Relaxed point defects in PbGeLi2S4 (I-42m)

Each is one defect in a periodic cell, named by the atoms that it adds and removes. Nearby atoms may have rearranged, and its site needn't be the most stable one. Unless it was free, the lattice is the bulk crystal's, which may come from another functional.

Li in place of one Ge atom (Ge5Li13Pb6S24, charge -3), loosely relaxed in r2SCAN:
48
Lattice="-6.5233 0 7.8711 -6.5233 0 -7.8711 -3.2616 -9.7849 -3.9356" pbc="T T T"
S -8.423 -8.475 -9.291
Pb -6.573 -0.03 -7.352
S -8.488 -4.654 -6.655
S -11.126 -8.475 -6.523
Li -13.074 -9.735 -5.89
Li -9.828 -6.555 -5.9
Li -6.548 -3.313 -5.916
S -11.81 -5.191 -5.265
S -7.845 -1.354 -5.301
S -7.743 -7.794 -5.237
S -5.168 -5.208 -5.109
Pb -9.825 -9.75 -4.429
Pb -9.688 -3.054 -4.114
Ge -13.04 -6.507 -3.978
Ge -6.512 -6.494 -3.922
Li -6.49 -0.009 -3.939
Pb -3.416 -3.097 -3.661
S -11.695 -7.759 -2.742
S -7.826 -5.19 -2.732
S -5.298 -7.785 -2.573
S -5.167 -1.328 -2.539
Li -13.008 -9.752 -2.032
Li -3.198 -6.555 -2.042
Li -9.736 -6.476 -1.975
Li -12.965 -3.228 -2.007
Li -3.217 -0.038 -1.963
Li -6.484 -3.277 -1.93
S -8.476 -8.474 -1.25
S -8.558 -2.009 -1.34
S -11.113 -4.581 -1.218
S -4.518 -4.636 -1.239
S -1.9 -2.023 -1.217
Pb -13.196 -6.7 -0.251
Ge -9.787 -9.751 -0.004
Ge -9.794 -3.295 -0.018
Ge -3.247 -3.309 0.002
Pb -6.464 -6.698 0.267
S -11.11 -8.456 1.203
S -8.48 -4.549 1.222
S -4.581 -2.034 1.232
S -11.025 -2.005 1.297
Li -9.828 -6.488 1.908
Li -6.6 -3.214 1.964
Li -3.296 -0.054 1.964
S -7.872 -7.766 2.677
S -7.852 -1.283 2.741
S -5.199 -1.263 5.146
S -7.749 -5.187 5.178

Li in place of one Ge atom (Ge5Li13Pb6S24, charge -2, atomic moments summing to 0.7 μB), loosely relaxed in r2SCAN:
48
Lattice="-6.5233 0 7.8711 -6.5233 0 -7.8711 -3.2616 -9.7849 -3.9356" pbc="T T T"
S -8.378 -8.538 -9.155
Li -9.934 -9.751 -7.891
Pb -6.623 -0.097 -7.355
S -8.51 -4.671 -6.698
S -11.157 -8.456 -6.482
Li -13.095 -9.749 -5.876
Li -9.831 -6.544 -5.874
Li -6.551 -3.352 -5.935
S -7.845 -1.408 -5.298
S -7.734 -7.797 -5.21
S -11.819 -5.177 -5.241
S -5.181 -5.224 -5.126
Pb -9.881 -9.682 -4.369
Pb -9.762 -3.077 -4.104
Ge -13.036 -6.521 -3.97
Ge -6.499 -6.5 -3.892
Pb -3.33 -3.189 -3.817
S -11.692 -7.786 -2.743
S -7.822 -5.194 -2.721
S -5.094 -1.276 -2.691
S -14.29 -5.268 -2.642
S -5.256 -7.78 -2.545
Li -6.534 -3.223 -2.085
Li -12.984 -9.781 -2.03
Li -9.737 -6.49 -1.986
Li -12.987 -3.25 -2.002
Li -3.175 -0.001 -1.972
Li -3.226 -6.561 -1.884
S -4.53 -4.494 -1.327
S -8.544 -2.003 -1.346
S -8.453 -8.461 -1.237
S -11.097 -4.582 -1.238
S -1.875 -1.972 -1.214
Pb -13.12 -6.657 -0.151
Ge -9.77 -9.758 -0.013
Ge -9.781 -3.299 -0.03
Ge -3.227 -3.267 -0.018
Pb -6.55 -6.692 0.271
S -11.075 -8.461 1.211
S -8.485 -4.55 1.242
S -4.561 -2.003 1.218
S -11.025 -2.024 1.299
Li -9.82 -6.502 1.947
Li -6.571 -3.204 1.901
Li -3.279 -0.043 1.993
S -7.873 -7.774 2.681
S -7.817 -1.276 2.698
S -5.201 -1.281 5.149

Pb in place of one S atom (Ge6Li12Pb7S23, charge -2), relaxed in r2SCAN:
48
Lattice="-6.5233 0 7.8711 -6.5233 0 -7.8711 -3.2616 -9.7849 -3.9356" pbc="T T T"
Pb -9.655 -9.646 -11.561
Pb -8.298 -8.269 -9.265
Pb -6.549 -6.567 -7.616
S -8.5 -4.485 -6.545
S -11.152 -8.647 -6.432
Li -9.79 -6.587 -6.189
Li -6.53 -9.775 -6.001
Li -6.49 -3.25 -5.865
S -11.741 -5.285 -5.42
S -7.79 -7.767 -5.239
S -7.893 -1.407 -5.064
S -5.178 -5.187 -5.025
Pb -9.874 -9.763 -4.109
Ge -13.008 -6.504 -4.069
Pb -9.816 -3.236 -4.006
Ge -6.539 -6.514 -3.875
Ge -6.531 -0.038 -3.892
Pb -3.295 -3.096 -3.755
S -11.642 -7.776 -2.868
S -7.862 -5.235 -2.66
S -5.266 -7.798 -2.602
S -5.319 -1.353 -2.461
Li -3.352 -6.261 -2.249
Li -9.791 -6.532 -1.976
Li -6.573 -3.325 -1.885
Li -13.018 -3.247 -1.942
Li -9.866 -0.065 -1.922
S -8.493 -8.503 -1.268
S -11.099 -4.599 -1.309
S -8.54 -2.02 -1.27
S -2.005 -2.009 -1.312
S -4.597 -4.565 -1.176
Ge -9.823 -3.343 -0.027
Ge -3.275 -3.252 0.016
Pb -6.587 -6.561 0.083
S -8.476 -4.588 1.225
S -11.028 -8.5 1.293
S -11.023 -2.001 1.277
S -4.558 -1.967 1.278
Li -9.548 -0.103 1.764
Li -9.812 -6.489 1.982
Li -6.53 -3.279 1.981
Li -3.256 -0.029 1.992
S -7.845 -7.817 2.612
S -7.793 -1.342 2.733
Ge -6.507 -0.002 3.946
S -7.744 -5.086 4.956
S -5.205 -1.328 5.145

Pb in place of one S atom (Ge6Li12Pb7S23, charge -1, atomic moments summing to 0.4 μB), loosely relaxed in r2SCAN:
48
Lattice="-6.5233 0 7.8711 -6.5233 0 -7.8711 -3.2616 -9.7849 -3.9356" pbc="T T T"
Pb -8.274 -8.219 -9.316
Pb -6.5 -6.484 -7.575
S -11.089 -8.604 -6.457
S -8.492 -4.532 -6.526
Li -9.803 -6.551 -6.019
Li -6.497 -3.296 -5.773
S -11.773 -5.258 -5.378
S -7.762 -7.756 -5.197
S -7.908 -1.443 -5.013
S -5.103 -5.237 -4.927
Pb -9.787 -9.724 -4.063
Ge -13.041 -6.505 -4.064
Pb -9.856 -3.232 -3.972
Ge -6.528 -0.058 -3.903
Pb -16.208 -9.717 -3.819
Ge -6.513 -6.534 -3.81
Pb -3.227 -3.046 -3.764
S -11.687 -7.786 -2.849
S -5.263 -7.875 -2.563
Li -3.508 -6.157 -2.57
S -7.848 -5.241 -2.622
S -5.275 -1.313 -2.477
Li -9.803 -6.535 -1.967
Li -13.022 -3.266 -1.951
Li -9.837 -0.03 -2.026
Li -6.569 -3.281 -1.895
Li -3.241 -0.002 -1.922
S -8.5 -8.501 -1.273
S -11.092 -4.579 -1.31
S -1.993 -2.039 -1.299
S -4.6 -4.566 -1.173
S -8.554 -1.958 -1.216
Ge -9.836 -3.318 -0.013
Ge -3.26 -3.289 0.029
Pb -6.566 -6.5 0.062
S -8.507 -4.565 1.248
S -11.076 -8.52 1.252
S -11.091 -2.013 1.286
S -4.535 -1.992 1.288
Li -9.491 -0.194 1.505
Li -9.809 -6.522 1.911
Li -6.537 -3.262 1.929
Li -3.262 -0.067 2.048
S -7.851 -7.828 2.596
S -7.815 -1.354 2.708
Ge -6.528 -0.005 3.91
S -7.78 -5.142 5.024
S -5.227 -1.315 5.14

Pb in place of one Li atom (Ge6Li11Pb7S24, charge +3), loosely relaxed in r2SCAN:
48
Lattice="-6.5233 0 7.8711 -6.5233 0 -7.8711 -3.2616 -9.7849 -3.9356" pbc="T T T"
S -8.412 -8.53 -8.915
S -11.089 -8.454 -6.611
S -8.481 -4.588 -6.592
Li -6.525 -9.78 -5.883
Li -6.55 -3.238 -5.905
Li -9.775 -6.537 -5.81
S -7.766 -7.8 -5.174
S -11.77 -5.23 -5.196
S -5.224 -5.202 -5.213
S -7.85 -1.303 -5.203
Ge -12.974 -6.616 -3.991
Ge -6.573 -6.422 -3.954
Pb -9.833 -3.294 -3.886
Ge -6.637 -0.068 -3.864
S -5.207 -7.841 -2.81
S -5.211 -1.293 -2.7
S -11.748 -7.807 -2.626
S -7.81 -5.212 -2.624
Li -6.618 -3.203 -2.125
Li -9.777 -6.519 -2.009
Li -9.776 -0.022 -2.033
Li -13.034 -3.287 -1.946
Pb -3.246 -6.529 -1.821
S -8.48 -8.478 -1.272
S -11.07 -4.563 -1.286
S -8.496 -1.951 -1.281
S -1.965 -2.012 -1.331
S -4.592 -4.497 -1.132
Ge -9.766 -9.777 -0.024
Ge -9.783 -3.26 -0.046
Ge -3.168 -3.204 0.083
Pb -6.602 -0.013 0.059
Pb -6.809 -6.569 0.211
Pb -12.813 -6.483 0.272
S -11.074 -1.97 1.241
S -11.019 -8.534 1.323
S -8.539 -4.515 1.305
S -4.552 -1.976 1.255
Li -9.735 -0.003 1.755
Li -6.516 -3.265 1.919
Li -9.765 -6.523 2.077
Li -3.296 -0.056 2.063
S -7.775 -1.245 2.594
S -7.795 -7.856 2.65
Pb -9.828 -3.014 3.688
S -7.854 -5.211 4.985
S -5.256 -1.296 5.205
Pb -6.569 -0.222 7.666

Pb in place of one Li atom (Ge6Li11Pb7S24, charge +1), loosely relaxed in r2SCAN:
48
Lattice="-6.5233 0 7.8711 -6.5233 0 -7.8711 -3.2616 -9.7849 -3.9356" pbc="T T T"
S -8.209 -8.812 -9.211
Pb -9.813 -6.502 -8.934
Pb -6.529 -0.092 -7.79
S -10.979 -8.447 -6.731
S -8.624 -4.571 -6.688
Li -12.994 -9.763 -6.027
Li -6.608 -3.329 -6.012
Li -6.479 -9.768 -5.94
Li -9.782 -6.528 -5.646
S -7.772 -7.819 -5.214
S -11.778 -5.202 -5.203
S -5.258 -5.213 -5.237
S -7.759 -1.307 -5.222
Ge -13.058 -6.525 -3.959
Ge -6.515 -6.504 -3.957
Ge -6.435 -0.06 -3.962
Pb -9.965 -3.271 -3.911
Pb -3.385 -3.221 -3.928
S -11.747 -7.79 -2.688
S -5.198 -7.798 -2.71
S -7.837 -5.252 -2.703
S -5.248 -1.27 -2.575
Li -6.732 -3.151 -2.193
Li -9.775 -6.538 -2.041
Li -13.082 -3.272 -1.983
Li -6.461 -9.729 -1.89
S -11.059 -4.567 -1.355
S -8.489 -8.478 -1.272
S -4.774 -4.188 -1.287
S -8.53 -1.921 -1.242
S -1.931 -1.914 -1.24
Ge -9.803 -3.29 -0.051
Pb -12.796 -6.693 0.018
Ge -3.305 -3.118 0.005
Pb -6.448 -0.076 -0.009
Pb -6.86 -6.505 0.096
S -11.096 -2.069 1.247
S -11.034 -8.474 1.261
S -8.545 -4.551 1.278
S -4.53 -1.868 1.349
Li -9.607 -0.18 1.671
Li -6.523 -3.249 1.865
Li -9.785 -6.535 2.154
S -7.75 -7.824 2.597
S -7.767 -1.318 2.677
Ge -6.51 0 3.929
S -7.87 -5.229 5.123
S -5.229 -1.269 5.215

Pb in place of one Li atom (Ge6Li11Pb7S24, charge +2, atomic moments summing to 0.7 μB), loosely relaxed in r2SCAN:
48
Lattice="-6.5233 0 7.8711 -6.5233 0 -7.8711 -3.2616 -9.7849 -3.9356" pbc="T T T"
S -8.247 -8.762 -9.107
Pb -9.816 -6.553 -9.05
S -10.978 -8.369 -6.796
S -8.601 -4.668 -6.775
Li -12.984 -9.747 -6.057
Li -6.495 -9.781 -5.963
Li -6.632 -3.318 -6.014
Li -9.782 -6.531 -5.608
S -7.763 -7.822 -5.223
S -11.779 -5.196 -5.194
S -5.273 -5.203 -5.249
S -7.806 -1.329 -5.193
Ge -13.034 -6.54 -3.954
Ge -6.53 -6.497 -3.96
Pb -3.348 -3.184 -4.038
Pb -9.967 -3.264 -3.855
Ge -6.493 -0.095 -3.933
S -5.18 -7.811 -2.754
S -11.738 -7.787 -2.67
S -7.841 -5.261 -2.688
S -5.258 -1.32 -2.58
Li -6.762 -3.187 -2.154
Li -9.787 -6.528 -2.007
Li -13.099 -3.307 -1.986
Li -6.457 -9.745 -1.91
S -4.688 -4.245 -1.352
S -8.474 -8.482 -1.271
S -11.063 -4.543 -1.327
S -1.923 -1.917 -1.258
S -8.521 -1.885 -1.216
Ge -9.76 -9.776 -0.001
Ge -9.813 -3.248 -0.038
Ge -3.253 -3.146 -0.006
Pb -12.779 -6.624 0.136
Pb -6.889 -6.513 0.13
Pb -6.452 -0.075 0.108
S -11.005 -8.49 1.306
S -8.548 -4.522 1.282
S -11.109 -2.026 1.272
S -4.508 -1.931 1.336
Li -9.622 -0.112 1.624
Li -6.52 -3.252 1.898
Li -9.771 -6.516 2.207
S -7.734 -7.823 2.587
S -7.754 -1.273 2.642
S -7.903 -5.257 5.092
S -5.236 -1.274 5.229
Pb -6.549 -0.1 7.818

Ge in place of one S atom (Ge7Li12Pb6S23, charge -2), loosely relaxed in r2SCAN:
48
Lattice="-6.5233 0 7.8711 -6.5233 0 -7.8711 -3.2616 -9.7849 -3.9356" pbc="T T T"
Pb -9.572 -9.566 -11.458
Ge -8.419 -8.412 -9.2
Ge -9.759 -9.78 -7.846
Pb -6.714 -6.735 -7.832
S -8.505 -4.514 -6.575
S -11.126 -8.603 -6.466
Li -9.795 -6.567 -6.068
Li -6.489 -9.779 -5.943
Li -6.492 -3.258 -5.934
S -11.765 -5.273 -5.35
S -7.78 -7.784 -5.238
S -5.179 -5.17 -5.088
S -7.841 -1.367 -5.094
Pb -9.878 -9.777 -4.089
Ge -13.039 -6.505 -4.019
Pb -9.809 -3.221 -3.988
Ge -6.515 -6.487 -3.932
Pb -3.285 -3.138 -3.761
S -11.701 -7.784 -2.799
S -7.849 -5.246 -2.681
S -5.271 -7.76 -2.612
S -5.283 -1.312 -2.5
Li -3.276 -6.379 -2.088
Li -9.798 -6.526 -1.961
Li -6.56 -3.309 -1.954
Li -13.007 -3.235 -1.929
Li -9.852 -0.048 -1.936
S -8.486 -8.505 -1.286
S -11.067 -4.554 -1.303
S -8.509 -2.003 -1.284
S -2.004 -2.024 -1.311
S -4.585 -4.564 -1.211
Pb -6.567 -6.547 0.04
Ge -9.79 -3.316 -0.029
Ge -3.271 -3.259 0.013
S -11.066 -8.483 1.201
S -8.469 -4.593 1.212
S -10.998 -2.002 1.279
S -4.553 -1.97 1.274
Li -9.843 -6.499 1.929
Li -9.651 -0.034 1.914
Li -6.54 -3.269 1.965
Li -3.236 -0.022 1.964
S -7.857 -7.812 2.643
S -7.807 -1.329 2.704
Ge -6.508 -0.005 3.928
S -7.763 -5.135 5.06
S -5.198 -1.324 5.129

Ge in place of one S atom (Ge7Li12Pb6S23, charge -1, atomic moments summing to 0.5 μB), loosely relaxed in r2SCAN:
48
Lattice="-6.5233 0 7.8711 -6.5233 0 -7.8711 -3.2616 -9.7849 -3.9356" pbc="T T T"
Pb -9.609 -9.611 -11.561
Ge -8.41 -8.421 -9.254
Pb -6.685 -6.676 -7.808
S -8.505 -4.556 -6.585
S -11.089 -8.548 -6.512
Li -6.474 -9.781 -5.882
Li -9.797 -6.548 -5.944
Li -6.512 -3.276 -5.891
S -11.794 -5.274 -5.308
S -7.758 -7.784 -5.205
S -5.175 -5.211 -5.083
S -7.861 -1.384 -5.07
Pb -9.821 -9.764 -4.084
Ge -13.056 -6.529 -3.993
Pb -9.844 -3.212 -3.954
Ge -6.499 -6.511 -3.886
Ge -6.515 -0.006 -3.915
Pb -3.263 -3.134 -3.765
S -11.717 -7.816 -2.777
S -5.241 -7.803 -2.582
S -7.82 -5.253 -2.641
S -5.239 -1.284 -2.552
Li -3.359 -6.297 -2.241
Li -9.805 -6.521 -1.963
Li -6.56 -3.264 -1.977
Li -13.009 -3.244 -1.951
Li -9.822 -0.009 -1.995
S -8.504 -8.511 -1.304
S -11.084 -4.553 -1.263
S -8.516 -1.963 -1.261
S -1.989 -2.032 -1.302
S -4.605 -4.543 -1.212
Pb -6.595 -6.509 0.041
Ge -9.793 -3.285 -0.015
Ge -3.265 -3.273 0.012
S -11.089 -8.491 1.194
S -8.49 -4.566 1.237
S -11.042 -1.986 1.289
S -4.54 -1.982 1.278
Li -9.565 -0.108 1.756
Li -9.833 -6.51 1.902
Li -6.528 -3.274 1.933
Li -3.245 -0.036 2
S -7.858 -7.81 2.629
S -7.785 -1.35 2.697
Ge -6.514 -0.007 3.921
S -7.78 -5.189 5.125
S -5.201 -1.302 5.15

Ge in place of one Li atom (Ge7Li11Pb6S24, charge +3), loosely relaxed in r2SCAN:
48
Lattice="-6.5233 0 7.8711 -6.5233 0 -7.8711 -3.2616 -9.7849 -3.9356" pbc="T T T"
S -8.613 -8.252 -8.956
Ge -9.954 -9.753 -7.825
Pb -6.347 -6.435 -7.55
S -11.117 -8.466 -6.494
S -8.42 -4.526 -6.453
Li -6.523 -3.125 -5.853
Li -9.771 -6.511 -5.827
S -5.215 -5.138 -5.25
S -7.907 -1.213 -5.22
S -7.696 -7.782 -5.077
S -11.844 -5.234 -5.107
Ge -13.038 -6.678 -3.962
Pb -9.946 -9.772 -3.908
Ge -6.494 -6.35 -3.924
Pb -9.736 -3.293 -3.865
S -4.967 -7.69 -2.827
S -5.202 -1.197 -2.809
S -11.783 -7.817 -2.587
S -7.731 -5.168 -2.572
Li -13.045 -9.744 -2.031
Li -9.76 -6.506 -2.006
Ge -3.249 -6.533 -1.953
Li -13.043 -3.339 -2.049
Li -6.474 -3.178 -2.012
Li -9.791 -0.077 -2.039
Li -3.263 -0.012 -1.922
S -1.972 -2.097 -1.385
S -8.454 -8.481 -1.287
S -11.088 -4.565 -1.276
S -8.486 -1.991 -1.307
S -4.413 -4.836 -1.075
Ge -9.757 -9.778 -0.051
Ge -9.789 -3.265 -0.041
Ge -3.113 -3.311 0.06
Pb -6.775 -6.606 0.262
S -4.596 -2.082 1.097
S -11.056 -1.916 1.218
S -11.032 -8.554 1.294
S -8.547 -4.518 1.312
Li -6.531 -3.278 1.931
Li -3.381 -0.119 1.915
Li -9.782 -6.532 2.113
S -7.816 -7.916 2.633
S -7.771 -1.248 2.573
Pb -9.824 -3.005 3.675
S -8.072 -5.38 5.006
S -5.268 -1.326 5.173
Pb -6.55 -0.247 7.589

Ge in place of one Li atom (Ge7Li11Pb6S24, charge +1), loosely relaxed in r2SCAN:
48
Lattice="-6.5233 0 7.8711 -6.5233 0 -7.8711 -3.2616 -9.7849 -3.9356" pbc="T T T"
S -8.328 -8.683 -9.236
Pb -6.501 -0.101 -7.836
S -11.019 -8.443 -6.709
S -8.588 -4.596 -6.667
Li -6.616 -3.289 -6.012
Li -6.47 -9.781 -5.927
Li -9.788 -6.541 -5.78
S -5.248 -5.167 -5.242
S -7.783 -1.28 -5.236
S -7.716 -7.814 -5.145
S -11.819 -5.207 -5.118
Pb -3.419 -3.211 -3.97
Ge -6.483 -0.013 -3.973
Ge -13.089 -6.581 -3.915
Ge -6.479 -6.444 -3.926
Pb -9.926 -3.295 -3.896
S -7.815 -5.222 -2.667
S -11.765 -7.805 -2.637
S -5.066 -7.653 -2.648
S -5.24 -1.243 -2.629
Li -6.65 -3.17 -2.114
Li -9.731 -0.002 -2.095
Li -6.45 -9.733 -1.966
Li -9.772 -6.535 -2.009
Li -13.113 -3.32 -2
S -4.638 -4.325 -1.369
S -8.442 -8.474 -1.27
Ge -3.298 -6.485 -1.278
S -11.067 -4.554 -1.34
S -8.512 -1.938 -1.25
S -1.926 -1.942 -1.262
Ge -9.75 -9.774 -0.016
Ge -9.802 -3.278 -0.038
Ge -3.261 -3.188 -0.014
Pb -6.529 -0.088 0.037
Pb -12.947 -6.68 0.08
Pb -6.757 -6.532 0.13
S -11.034 -8.482 1.249
S -11.095 -2.02 1.24
S -8.537 -4.545 1.277
S -4.54 -1.928 1.273
Li -9.667 -0.119 1.792
Li -6.527 -3.259 1.899
Li -9.791 -6.526 2.12
S -7.764 -7.849 2.597
S -7.743 -1.284 2.634
S -8.001 -5.364 5.192
S -5.24 -1.288 5.213

Ge in place of one Li atom (Ge7Li11Pb6S24, charge +2, atomic moments summing to 0.7 μB), loosely relaxed in r2SCAN:
48
Lattice="-6.5233 0 7.8711 -6.5233 0 -7.8711 -3.2616 -9.7849 -3.9356" pbc="T T T"
S -8.642 -8.251 -9.08
Ge -9.921 -9.734 -7.901
Pb -6.448 -6.417 -7.592
S -11.136 -8.516 -6.533
S -8.418 -4.496 -6.513
Li -9.784 -6.511 -5.999
Li -6.569 -9.78 -5.858
Li -6.478 -3.187 -5.805
S -7.834 -7.793 -5.184
S -5.226 -5.253 -5.183
S -11.743 -5.248 -5.192
S -7.869 -1.258 -5.249
Pb -9.911 -9.74 -3.95
Ge -12.975 -6.571 -3.928
Ge -6.586 -6.482 -3.932
Pb -9.74 -3.325 -3.843
S -5.206 -1.208 -2.859
S -5.313 -7.837 -2.658
S -14.269 -5.232 -2.669
S -11.721 -7.82 -2.625
S -7.783 -5.183 -2.625
Ge -3.26 -6.527 -2.329
Li -13.085 -9.694 -1.993
Li -9.753 -6.516 -1.966
Li -6.419 -3.244 -1.991
Li -12.985 -3.243 -1.931
Li -9.812 -0.046 -1.922
S -1.977 -2.04 -1.367
S -8.48 -8.51 -1.254
S -8.464 -2.006 -1.306
S -4.384 -4.834 -1.177
S -11.062 -4.557 -1.231
Ge -9.77 -9.775 0.02
Ge -9.758 -3.251 -0.009
Ge -3.157 -3.313 -0.003
Pb -6.675 -6.643 0.24
S -4.62 -2.076 1.072
S -11.056 -8.534 1.334
S -8.521 -4.525 1.325
S -11.047 -1.933 1.252
Li -9.778 -6.532 2.033
Li -6.512 -3.278 1.978
Li -3.394 -0.162 1.967
S -7.774 -1.236 2.621
S -7.813 -7.819 2.724
Pb -9.761 -3.031 3.714
S -5.245 -1.289 5.238
Pb -6.657 -0.165 7.683

Ge in place of one Pb atom (Ge7Li12Pb5S24, charge +2), loosely relaxed in r2SCAN:
48
Lattice="-6.5233 0 7.8711 -6.5233 0 -7.8711 -3.2616 -9.7849 -3.9356" pbc="T T T"
S -8.379 -8.409 -9.027
Ge -9.626 -9.661 -7.744
Ge -7.096 -0.611 -7.217
S -11.101 -8.486 -6.6
S -8.412 -4.557 -6.496
Li -13.171 -9.773 -5.892
Li -6.477 -9.777 -5.931
Li -9.785 -6.493 -5.928
Li -6.453 -3.388 -5.751
S -7.74 -7.811 -5.271
S -11.814 -5.156 -5.307
S -5.064 -5.305 -5.172
S -7.698 -1.266 -5.134
Ge -6.362 -6.675 -4.019
Ge -13.073 -6.436 -3.992
Pb -10.123 -3.248 -4.011
Pb -9.931 -9.774 -3.883
S -4.887 -8.233 -2.922
S -11.783 -7.704 -2.712
S -5.222 -1.294 -2.589
S -7.442 -5.468 -2.549
Li -13.109 -9.71 -2.08
Li -9.683 -6.495 -2.098
Li -3.195 -6.566 -1.986
Li -13.015 -3.231 -1.974
Li -6.468 -3.288 -1.924
Li -6.567 -9.75 -1.831
S -11.038 -4.54 -1.45
S -8.484 -1.909 -1.354
S -8.468 -8.424 -1.284
S -4.357 -4.417 -1.283
S -1.727 -1.77 -0.923
Ge -9.894 -3.146 -0.216
Ge -9.818 -9.763 -0.127
Pb -13.002 -6.675 0.026
Ge -3.169 -3.269 0.165
Pb -6.705 -6.582 0.252
S -11.424 -1.699 0.952
S -11.108 -8.507 1.14
S -8.722 -4.345 1.249
S -4.499 -1.943 1.323
Li -9.796 -6.596 1.824
Li -6.607 -3.184 1.837
S -7.853 -1.218 2.495
S -7.831 -7.717 2.614
Pb -9.779 -3.477 3.935
S -5.273 -1.311 5.033
S -7.849 -5.149 5.144

Ge in place of one Pb atom (Ge7Li12Pb5S24, charge +1, atomic moments summing to 0.7 μB), loosely relaxed in r2SCAN:
48
Lattice="-6.5233 0 7.8711 -6.5233 0 -7.8711 -3.2616 -9.7849 -3.9356" pbc="T T T"
S -8.411 -8.429 -9.107
Ge -9.646 -9.698 -7.811
Pb -6.52 -6.684 -7.827
Ge -6.969 -0.405 -7.296
S -11.066 -8.527 -6.599
S -8.439 -4.567 -6.536
Li -9.776 -6.52 -5.925
Li -6.475 -3.365 -5.844
S -7.74 -7.79 -5.258
S -11.757 -5.181 -5.278
S -5.127 -5.283 -5.177
S -7.69 -1.223 -5.246
Ge -13.059 -6.458 -4.006
Pb -10.07 -3.294 -3.965
Ge -6.437 -6.59 -3.946
S -5.094 -7.994 -2.762
S -11.79 -7.753 -2.726
S -5.184 -1.298 -2.66
S -7.636 -5.318 -2.614
Li -13.086 -9.764 -2.061
Li -9.752 -6.492 -2.071
Li -3.229 -6.528 -1.995
Li -6.477 -3.261 -1.952
Li -9.872 -0.013 -1.96
Li -6.581 -9.754 -1.886
Li -13.034 -3.213 -1.94
Li -3.204 -0.004 -1.94
S -11.051 -4.527 -1.4
S -8.486 -8.42 -1.283
S -4.379 -4.41 -1.318
S -8.476 -1.94 -1.317
S -1.745 -1.769 -0.912
Ge -9.8 -9.77 -0.094
Ge -9.835 -3.21 -0.119
Pb -6.682 -0.007 0.027
Ge -3.172 -3.243 0.118
Pb -6.707 -6.573 0.157
S -11.208 -1.897 1.108
S -11.107 -8.508 1.159
S -8.603 -4.48 1.243
S -4.51 -1.964 1.322
Li -9.803 -6.605 1.904
Li -6.565 -3.225 1.883
S -7.817 -1.235 2.524
S -7.79 -7.736 2.569
Pb -9.827 -3.448 3.883
S -7.841 -5.168 5.118
S -5.246 -1.308 5.062
